Relaxed structures from a DFT study of the aqueous cleavage of the Si-C bond of Si(OH)3-CH2SiH3 (a cluster model of SiC or SiCO) by acid hydrolysis with H3O⁺; no further explicit waters

They can include metastable forms and fragments. Learned potentials proposed many of the starting structures.

The reactants' complex (1 C, 11 H, 4 O and 2 Si atoms, charge +1, singlet), relaxed in B3LYP-D4 in a continuum of water:
18
pbc="F F F"
O 0.295 -0.387 1.55
Si -0.986 0.277 0.692
O -2.228 0.151 1.753
O -0.534 1.816 0.371
C -1.254 -0.579 -0.911
Si 0.085 -0.392 -2.217
O 2.704 -0.062 1.096
H 0.153 -1.178 2.097
H -3.137 0.303 1.45
H -0.367 2.436 1.098
H -2.206 -0.226 -1.347
H -1.384 -1.655 -0.697
H 1.423 -0.705 -1.648
H 0.115 0.996 -2.741
H -0.167 -1.319 -3.349
H 2.845 -0.12 0.13
H 2.984 0.831 1.377
H 1.658 -0.187 1.296

The products' complex (1 C, 11 H, 4 O and 2 Si atoms, charge +1, singlet), relaxed in B3LYP-D4 in a continuum of water:
18
pbc="F F F"
O 0.041 3.61 0.064
Si 0.195 2.046 0.367
O -1.05 1.46 1.188
O 1.702 1.819 0.856
C -1.127 -2.077 0.021
Si 0.725 -2.306 -0.098
O 0.11 1.145 -1.149
H -0.815 4.021 -0.134
H -1.144 0.527 1.442
H 2.054 0.939 1.067
H -1.44 -1.996 1.075
H -1.654 -2.933 -0.431
H 1.443 -1.206 0.604
H 1.149 -3.586 0.528
H 1.18 -2.312 -1.514
H -1.444 -1.163 -0.504
H 0.805 1.174 -1.839
H -0.732 0.838 -1.544

An intermediate (1 C, 11 H, 4 O and 2 Si atoms, charge +1, singlet), relaxed in B3LYP-D4 in a continuum of water:
18
pbc="F F F"
O 0.258 -0.757 1.975
Si 1.033 -1 0.606
O 2.629 -0.804 0.693
O 0.663 -2.401 -0.098
C 0.356 0.442 -0.682
Si -0.329 1.825 -1.899
O -2.319 -0.461 2.123
H -0.748 -0.657 2.027
H 3.034 -0.038 1.131
H -2.81 -1.219 1.765
H 1.061 0.015 -1.414
H 0.725 1.163 0.066
H -1.335 2.58 -1.13
H 0.835 2.648 -2.276
H -0.912 1.104 -3.046
H -0.629 -0.033 -0.539
H -2.622 0.3 1.601
H 1.11 -2.709 -0.903
